Relaxed structures from a DFT study of the gas-phase protolysis AlCl3 + CH3OH → Al(CH3O)Cl2 + HCl

They can include metastable forms and fragments. Learned potentials proposed many of the starting structures.

A free molecule (1 C, 4 H and 1 O atoms, singlet), relaxed in ωB97X-D3(BJ):
6
pbc="F F F"
C -0.084 0.265 -0.227
H 0.167 1.335 -0.192
H 0.316 -0.152 -1.169
H -1.186 0.17 -0.237
O 0.498 -0.338 0.918
H 0.289 -1.279 0.907

A free molecule (1 Al, 1 C, 2 Cl, 3 H and 1 O atoms, singlet), relaxed in ωB97X-D3(BJ):
8
pbc="F F F"
Al -0.262 -0.624 1.339
C 0.186 0.429 -1.245
H -0.661 0.692 -1.9
H 0.534 1.346 -0.738
H 1.005 0.047 -1.877
O -0.212 -0.57 -0.328
Cl 0.345 1.016 2.463
Cl -0.933 -2.336 2.288

The reactants' complex (1 Al, 1 C, 3 Cl, 4 H and 1 O atoms, singlet), relaxed in ωB97X-D3(BJ):
10
pbc="F F F"
Al -0.699 -0.682 1.156
Cl -0.745 1.206 2.095
Cl -2.57 -1.563 0.766
Cl 0.909 -1.912 1.71
C 0.881 0.652 -0.929
H 1.134 0.564 -1.994
H 0.637 1.686 -0.653
H 1.711 0.283 -0.313
O -0.244 -0.217 -0.643
H -1.014 -0.017 -1.195
